Relaxed structures from a DFT study of Th at the coincidence interface of Ir(111) with N-terminated wurtzite AlN(000-1)

They can include metastable forms and reference structures, such as a clean host or a free molecule. Learned potentials proposed many of the starting structures, and made any amorphous part.

A slab (Al36Ir68N36Th, net moment 5.9 μB), relaxed in r2SCAN with the first 30 atoms held:
141
Lattice="8.1561 4.7089 0 -8.1561 4.7089 0 0 0 34.36" pbc="T T F"
N -0.908 1.564 13.789
N -3.626 3.134 13.798
N 1.811 3.134 13.798
N -3.626 6.273 13.789
N 1.811 6.273 13.789
N -0.908 7.843 13.798
N -6.345 4.703 13.885
N -0.908 4.703 13.885
N 4.53 4.703 13.885
Al -2.703 1.592 14.441
Al 2.735 1.592 14.441
Al 0.014 3.104 14.441
Al -2.753 4.704 14.441
Al 2.684 4.704 14.441
Al 8.121 4.704 14.441
Al 0.016 6.301 14.441
Al -2.704 7.813 14.441
Al 2.733 7.813 14.441
Ir -2.273 2.333 16.893
Ir 3.165 2.333 16.893
Ir 0.44 2.362 16.893
Ir -6.345 4.703 16.882
Ir -3.609 4.707 16.893
Ir -0.908 4.703 16.882
Ir 1.828 4.707 16.893
Ir 4.53 4.703 16.882
Ir 7.265 4.707 16.893
Ir 0.446 7.042 16.893
Ir -2.278 7.071 16.893
Ir 3.159 7.071 16.893
N 2.718 1.569 6.5
N -0.001 6.278 6.5
N 5.437 6.277 6.5
N -0.001 3.136 6.635
N -2.721 4.707 6.635
N 2.716 4.707 6.635
N 8.153 4.707 6.635
N -2.72 7.845 6.635
N 2.717 7.845 6.635
Al -0.981 1.567 6.965
Al -3.59 3.074 6.965
Al 1.848 3.074 6.965
Al -6.309 4.77 6.957
Al -0.871 4.77 6.957
Al 4.566 4.77 6.957
Al -3.699 6.276 6.965
Al 1.738 6.276 6.965
Al -0.871 7.783 6.965
N -0.893 1.565 8.91
N -3.635 3.148 8.908
N 1.803 3.148 8.908
N -6.353 4.691 8.896
N -0.916 4.691 8.896
N 4.521 4.691 8.896
N -3.611 6.274 8.91
N 1.826 6.274 8.91
N -0.916 7.857 8.908
Al -5.442 6.271 9.41
Al -0.004 6.271 9.41
Al 5.433 6.271 9.41
Al -0.004 3.139 9.451
Al 5.434 3.139 9.451
Al -2.716 4.704 9.451
Al 2.721 4.704 9.451
Al 2.715 7.848 9.451
Al 0.003 9.413 9.451
N -5.444 6.266 11.341
N -0.007 6.267 11.341
N 5.431 6.267 11.34
N -5.443 3.142 11.362
N -0.006 3.143 11.362
N 5.432 3.142 11.362
N -2.711 4.703 11.362
N 2.726 4.703 11.362
N 0.007 9.412 11.362
Al -0.91 1.565 11.893
Al -3.625 3.132 11.898
Al 1.812 3.132 11.898
Al -6.344 4.706 11.927
Al -0.906 4.706 11.926
Al 4.531 4.706 11.927
Al -3.629 6.274 11.893
Al 1.808 6.274 11.893
Al -0.907 7.841 11.898
Ir -0.908 1.565 19.108
Ir 1.82 1.558 19.093
Ir -4.995 3.911 19.093
Ir -2.271 3.931 19.097
Ir 0.438 3.914 19.091
Ir 3.168 3.932 19.093
Ir 5.878 3.915 19.086
Ir -3.629 6.275 19.11
Ir -0.899 6.269 19.092
Ir 1.808 6.273 19.108
Ir 4.54 6.27 19.091
Ir 0.452 8.64 19.094
Ir 0.45 0.785 21.309
Ir -3.625 3.136 21.301
Ir -0.922 3.137 21.317
Ir 1.803 3.134 21.291
Ir 4.527 3.141 21.298
Ir -4.981 5.478 21.317
Ir -2.265 5.501 21.326
Ir 0.452 5.488 21.305
Ir 3.18 5.499 21.314
Ir 5.89 5.488 21.319
Ir -0.908 7.848 21.291
Ir 1.811 7.847 21.321
Ir 3.173 2.348 23.525
Ir 0.45 2.358 23.528
Ir -6.355 4.716 23.502
Ir -0.897 4.71 23.498
Ir 1.812 4.717 23.53
Ir 4.533 4.696 23.497
Ir -2.266 7.059 23.533
Ir 0.45 7.073 23.533
Ir 3.168 7.068 23.543
Ir -2.27 2.354 23.576
Ir -3.627 4.698 23.564
Ir 7.239 4.715 23.551
Ir 1.808 1.592 25.694
Ir 0.476 3.932 25.7
Ir 3.176 3.911 25.692
Ir -0.913 6.299 25.735
Ir -0.932 1.547 25.804
Ir -4.989 3.903 25.775
Ir -2.267 3.905 25.79
Ir 5.887 3.929 25.753
Ir -3.6 6.273 25.753
Ir 1.802 6.309 25.76
Ir 4.531 6.256 25.781
Ir 0.41 8.642 25.764
Ir 0.617 0.886 27.841
Ir -0.655 3.117 27.906
Ir 4.33 3.141 27.863
Ir 3.05 5.303 27.878
Ir 0.433 5.478 27.852
Ir -5.007 5.6 27.887
Ir -2.227 5.607 27.892
Ir 1.737 7.819 27.911
Th -3.523 3.016 28.419

A slab (Al36Ir68N36Th, net moment 1.8 μB), relaxed in r2SCAN with the first 30 atoms held:
141
Lattice="8.1561 4.7089 0 -8.1561 4.7089 0 0 0 34.36" pbc="T T F"
N -0.908 1.564 13.789
N -3.626 3.134 13.798
N 1.811 3.134 13.798
N -3.626 6.273 13.789
N 1.811 6.273 13.789
N -0.908 7.843 13.798
N -6.345 4.703 13.885
N -0.908 4.703 13.885
N 4.53 4.703 13.885
Al -2.703 1.592 14.441
Al 2.735 1.592 14.441
Al 0.014 3.104 14.441
Al -2.753 4.704 14.441
Al 2.684 4.704 14.441
Al 8.121 4.704 14.441
Al 0.016 6.301 14.441
Al -2.704 7.813 14.441
Al 2.733 7.813 14.441
Ir -2.273 2.333 16.893
Ir 3.165 2.333 16.893
Ir 0.44 2.362 16.893
Ir -6.345 4.703 16.882
Ir -3.609 4.707 16.893
Ir -0.908 4.703 16.882
Ir 1.828 4.707 16.893
Ir 4.53 4.703 16.882
Ir 7.265 4.707 16.893
Ir 0.446 7.042 16.893
Ir -2.278 7.071 16.893
Ir 3.159 7.071 16.893
Th -4.52 4.704 4.944
N -5.383 3.235 6.345
N -2.843 4.704 6.346
N -5.383 6.172 6.346
N -2.727 1.574 6.5
N -0.007 3.125 6.519
N -0.007 6.282 6.519
N -2.727 7.832 6.502
N -0.003 9.413 6.525
N 2.727 4.704 6.592
Al -0.927 1.547 6.891
Al 1.78 3.088 6.913
Al -0.891 4.704 6.885
Al 4.616 4.704 6.923
Al 1.78 6.319 6.913
Al -0.927 7.86 6.89
Al -3.562 3.027 7.106
Al -6.471 4.704 7.098
Al -3.562 6.38 7.107
N -0.942 4.703 8.844
N -0.91 1.565 8.909
N 1.834 3.115 8.854
N -6.329 4.703 8.945
N 4.52 4.704 8.895
N 1.835 6.292 8.855
N -0.909 7.843 8.908
N -3.634 3.148 8.955
N -3.634 6.259 8.957
Al -0.011 3.135 9.378
Al 5.446 3.154 9.431
Al 2.727 4.703 9.418
Al 8.133 4.703 9.426
Al -0.012 6.272 9.377
Al 5.445 6.254 9.432
Al -2.705 4.703 9.485
Al -5.443 6.275 9.488
Al 2.714 7.842 9.487
N 0 3.147 11.328
N 2.718 4.703 11.342
N -0.001 6.26 11.327
N 5.431 3.143 11.358
N -2.707 4.702 11.379
N -5.447 6.27 11.379
N 5.43 6.264 11.358
N 2.711 7.846 11.379
N 0.007 9.412 11.358
Al -0.904 1.568 11.878
Al -3.622 3.127 11.904
Al 1.803 3.141 11.899
Al -6.354 4.703 11.933
Al -0.895 4.703 11.918
Al 4.527 4.703 11.917
Al -3.622 6.279 11.899
Al 1.803 6.266 11.893
Al -0.904 7.838 11.883
Ir -0.907 1.564 19.107
Ir 1.82 1.556 19.095
Ir -4.997 3.91 19.091
Ir -2.269 3.931 19.095
Ir 0.439 3.912 19.094
Ir 3.167 3.929 19.094
Ir 5.878 3.912 19.087
Ir -3.63 6.271 19.108
Ir -0.899 6.267 19.093
Ir 1.807 6.271 19.108
Ir 4.54 6.266 19.089
Ir 0.451 8.637 19.095
Ir 0.452 0.777 21.314
Ir -3.623 3.133 21.296
Ir -0.923 3.135 21.315
Ir 1.804 3.129 21.294
Ir 4.53 3.141 21.306
Ir -4.984 5.474 21.312
Ir -2.261 5.501 21.322
Ir 0.448 5.484 21.312
Ir 3.183 5.496 21.306
Ir 5.888 5.479 21.308
Ir -0.906 7.845 21.296
Ir 1.812 7.841 21.322
Ir 3.175 2.346 23.523
Ir 0.459 2.351 23.524
Ir -6.345 4.706 23.518
Ir -3.625 4.694 23.543
Ir -0.905 4.701 23.517
Ir 1.808 4.708 23.522
Ir 4.534 4.705 23.514
Ir -2.263 7.054 23.533
Ir 0.446 7.065 23.544
Ir 3.169 7.061 23.532
Ir -2.266 2.348 23.551
Ir 7.246 4.704 23.551
Ir 1.811 1.584 25.705
Ir 0.47 3.909 25.705
Ir 3.16 3.911 25.692
Ir -3.593 6.253 25.733
Ir 1.81 6.31 25.733
Ir -0.94 1.544 25.772
Ir -4.968 3.885 25.77
Ir -2.313 3.856 25.809
Ir 5.878 3.926 25.763
Ir -0.927 6.303 25.773
Ir 4.531 6.258 25.762
Ir 0.376 8.618 25.812
Ir 0.604 0.901 27.826
Ir 4.321 3.136 27.838
Ir -0.726 3.203 27.825
Ir 3.066 5.305 27.839
Ir -2.239 5.444 27.835
Ir 0.527 5.42 27.836
Ir -5.004 5.584 27.836
Ir 1.796 7.889 27.834

A slab (Al36Ir68N36Th, net moment 1.8 μB), relaxed in r2SCAN with the first 30 atoms held:
141
Lattice="8.1561 4.7089 0 -8.1561 4.7089 0 0 0 34.36" pbc="T T F"
N -0.908 1.564 13.789
N -3.626 3.134 13.798
N 1.811 3.134 13.798
N -3.626 6.273 13.789
N 1.811 6.273 13.789
N -0.908 7.843 13.798
N -6.345 4.703 13.885
N -0.908 4.703 13.885
N 4.53 4.703 13.885
Al -2.703 1.592 14.441
Al 2.735 1.592 14.441
Al 0.014 3.104 14.441
Al -2.753 4.704 14.441
Al 2.684 4.704 14.441
Al 8.121 4.704 14.441
Al 0.016 6.301 14.441
Al -2.704 7.813 14.441
Al 2.733 7.813 14.441
Ir -2.273 2.333 16.893
Ir 3.165 2.333 16.893
Ir 0.44 2.362 16.893
Ir -6.345 4.703 16.882
Ir -3.609 4.707 16.893
Ir -0.908 4.703 16.882
Ir 1.828 4.707 16.893
Ir 4.53 4.703 16.882
Ir 7.265 4.707 16.893
Ir 0.446 7.042 16.893
Ir -2.278 7.071 16.893
Ir 3.159 7.071 16.893
Th -4.519 4.704 4.944
N -5.382 3.235 6.346
N -2.842 4.704 6.347
N -5.382 6.172 6.346
N -2.726 1.574 6.502
N -0.007 3.125 6.518
N -0.007 6.282 6.521
N -2.726 7.832 6.501
N -0.003 9.412 6.524
N 2.728 4.703 6.591
Al -0.926 1.547 6.89
Al 1.779 3.089 6.913
Al -0.891 4.702 6.886
Al 4.616 4.703 6.923
Al 1.781 6.319 6.914
Al -0.927 7.861 6.891
Al -3.562 3.027 7.106
Al -6.471 4.704 7.098
Al -3.562 6.38 7.107
N -0.942 4.704 8.845
N -0.909 1.564 8.909
N 1.835 3.115 8.854
N -6.329 4.703 8.944
N 4.52 4.703 8.895
N 1.835 6.292 8.856
N -0.909 7.842 8.908
N -3.634 3.148 8.956
N -3.634 6.259 8.957
Al -0.011 3.135 9.377
Al 5.447 3.154 9.432
Al 2.728 4.703 9.417
Al 8.133 4.703 9.426
Al -0.012 6.272 9.378
Al 5.446 6.253 9.431
Al -2.705 4.703 9.485
Al -5.442 6.274 9.487
Al 2.715 7.842 9.487
N 0 3.147 11.327
N 2.719 4.703 11.342
N -0.001 6.26 11.328
N 5.431 3.143 11.358
N -2.707 4.703 11.38
N -5.446 6.27 11.379
N 5.43 6.264 11.358
N 2.711 7.846 11.379
N 0.007 9.412 11.358
Al -0.904 1.568 11.877
Al -3.622 3.127 11.905
Al 1.803 3.141 11.899
Al -6.354 4.703 11.933
Al -0.895 4.703 11.918
Al 4.527 4.703 11.917
Al -3.622 6.279 11.899
Al 1.803 6.266 11.893
Al -0.904 7.839 11.883
Ir -0.907 1.563 19.109
Ir 1.82 1.556 19.095
Ir -4.999 3.911 19.094
Ir -2.27 3.932 19.089
Ir 0.441 3.911 19.093
Ir 3.17 3.931 19.095
Ir 5.878 3.914 19.094
Ir -3.63 6.274 19.106
Ir -0.899 6.267 19.088
Ir 1.811 6.271 19.108
Ir 4.54 6.267 19.092
Ir 0.45 8.638 19.093
Ir 0.456 0.778 21.313
Ir -3.628 3.137 21.296
Ir -0.921 3.143 21.306
Ir 1.819 3.13 21.294
Ir 4.531 3.137 21.314
Ir -4.979 5.476 21.315
Ir -2.26 5.493 21.308
Ir 0.445 5.486 21.306
Ir 3.181 5.498 21.313
Ir 5.89 5.491 21.322
Ir -0.911 7.844 21.296
Ir 1.797 7.843 21.321
Ir -2.267 2.347 23.533
Ir 0.452 2.346 23.522
Ir 3.168 2.354 23.525
Ir -6.344 4.707 23.519
Ir -0.911 4.707 23.514
Ir 1.813 4.71 23.522
Ir 4.529 4.703 23.519
Ir 7.247 4.695 23.544
Ir -2.263 7.057 23.55
Ir 0.455 7.064 23.535
Ir 3.18 7.065 23.541
Ir -3.623 4.704 23.552
Ir -0.934 1.548 25.733
Ir 1.814 1.585 25.705
Ir 0.465 3.916 25.694
Ir 3.155 3.907 25.704
Ir 1.816 6.312 25.734
Ir -4.909 3.914 25.808
Ir -2.255 3.925 25.762
Ir 5.934 3.862 25.81
Ir -3.587 6.256 25.771
Ir -0.907 6.261 25.763
Ir 4.553 6.303 25.772
Ir 0.436 8.595 25.773
Ir 0.477 0.874 27.835
Ir -0.693 3.134 27.839
Ir 4.35 3.204 27.825
Ir 0.561 5.307 27.838
Ir 3.104 5.424 27.835
Ir 5.862 5.458 27.835
Ir -5.132 5.614 27.825
Ir 1.83 7.889 27.834

A slab (Al36Ir68N36Th, net moment 5.9 μB), relaxed in r2SCAN with the first 30 atoms held:
141
Lattice="8.1561 4.7089 0 -8.1561 4.7089 0 0 0 34.36" pbc="T T F"
N -0.908 1.564 13.789
N -3.626 3.134 13.798
N 1.811 3.134 13.798
N -3.626 6.273 13.789
N 1.811 6.273 13.789
N -0.908 7.843 13.798
N -6.345 4.703 13.885
N -0.908 4.703 13.885
N 4.53 4.703 13.885
Al -2.703 1.592 14.441
Al 2.735 1.592 14.441
Al 0.014 3.104 14.441
Al -2.753 4.704 14.441
Al 2.684 4.704 14.441
Al 8.121 4.704 14.441
Al 0.016 6.301 14.441
Al -2.704 7.813 14.441
Al 2.733 7.813 14.441
Ir -2.273 2.333 16.893
Ir 3.165 2.333 16.893
Ir 0.44 2.362 16.893
Ir -6.345 4.703 16.882
Ir -3.609 4.707 16.893
Ir -0.908 4.703 16.882
Ir 1.828 4.707 16.893
Ir 4.53 4.703 16.882
Ir 7.265 4.707 16.893
Ir 0.446 7.042 16.893
Ir -2.278 7.071 16.893
Ir 3.159 7.071 16.893
N -2.717 1.568 6.5
N -5.435 6.277 6.5
N 0.002 6.277 6.5
N 0.002 3.136 6.635
N -2.718 4.707 6.635
N 2.719 4.707 6.635
N -2.717 7.845 6.635
N 2.72 7.845 6.635
N 0 9.415 6.635
Al -0.978 1.567 6.966
Al -3.588 3.074 6.964
Al 1.85 3.074 6.964
Al -6.306 4.769 6.957
Al -0.869 4.769 6.956
Al 4.569 4.769 6.956
Al -3.697 6.276 6.965
Al 1.741 6.276 6.966
Al -0.869 7.782 6.964
N -0.891 1.565 8.91
N -3.633 3.148 8.908
N 1.804 3.148 8.908
N -6.352 4.691 8.896
N -0.914 4.691 8.896
N 4.523 4.691 8.896
N -3.61 6.274 8.91
N 1.828 6.274 8.91
N -0.914 7.857 8.908
Al -5.44 6.271 9.41
Al -0.003 6.271 9.41
Al 5.434 6.271 9.41
Al -0.002 3.139 9.451
Al 5.435 3.139 9.451
Al -2.715 4.704 9.451
Al 2.723 4.704 9.451
Al 2.716 7.848 9.451
Al 0.004 9.413 9.451
N -5.443 6.267 11.34
N -0.006 6.267 11.34
N 5.431 6.267 11.34
N -5.442 3.143 11.362
N -0.004 3.143 11.362
N 5.433 3.143 11.362
N -8.148 4.703 11.362
N -2.711 4.703 11.362
N 2.727 4.703 11.362
Al -0.91 1.565 11.893
Al -3.624 3.132 11.898
Al 1.813 3.132 11.898
Al -6.343 4.706 11.927
Al -0.906 4.706 11.927
Al 4.532 4.706 11.926
Al -3.628 6.274 11.893
Al 1.809 6.274 11.893
Al -0.906 7.841 11.898
Ir -0.909 1.563 19.107
Ir 1.822 1.559 19.097
Ir -4.996 3.913 19.09
Ir -2.267 3.929 19.087
Ir 0.442 3.91 19.09
Ir 3.166 3.93 19.094
Ir 5.877 3.913 19.093
Ir -3.626 6.273 19.11
Ir -0.898 6.268 19.093
Ir 1.809 6.274 19.109
Ir 4.537 6.265 19.094
Ir 0.452 8.641 19.092
Ir 0.459 0.793 21.316
Ir -3.625 3.134 21.291
Ir -0.91 3.136 21.319
Ir 1.811 3.134 21.301
Ir 4.516 3.139 21.317
Ir -4.977 5.482 21.326
Ir -2.262 5.49 21.298
Ir 0.454 5.477 21.313
Ir 3.171 5.489 21.32
Ir 5.893 5.489 21.309
Ir 1.809 7.846 21.306
Ir -0.906 7.851 21.291
Ir -6.346 4.696 23.498
Ir -3.628 4.708 23.534
Ir -0.919 4.709 23.497
Ir 1.819 4.705 23.544
Ir 4.542 4.71 23.503
Ir 7.255 4.707 23.528
Ir -2.269 7.062 23.524
Ir 0.462 7.055 23.529
Ir 3.183 7.059 23.533
Ir -2.254 2.357 23.551
Ir 0.457 2.355 23.573
Ir 3.164 2.358 23.564
Ir -4.964 3.917 25.735
Ir 5.912 3.914 25.694
Ir -0.917 6.279 25.693
Ir 0.447 8.606 25.698
Ir -0.91 1.601 25.803
Ir 1.796 1.577 25.79
Ir -2.261 3.922 25.753
Ir 0.434 3.931 25.783
Ir 3.156 3.936 25.773
Ir -3.639 6.258 25.753
Ir 1.845 6.27 25.759
Ir 4.561 6.307 25.762
Ir 5.896 5.301 27.839
Ir 0.309 0.578 27.905
Ir 4.632 3.106 27.887
Ir -4.9 5.4 27.892
Ir 3.183 5.573 27.911
Ir -2.164 5.666 27.862
Ir 0.349 5.696 27.878
Ir 1.811 7.874 27.852
Th 1.657 3.112 28.419
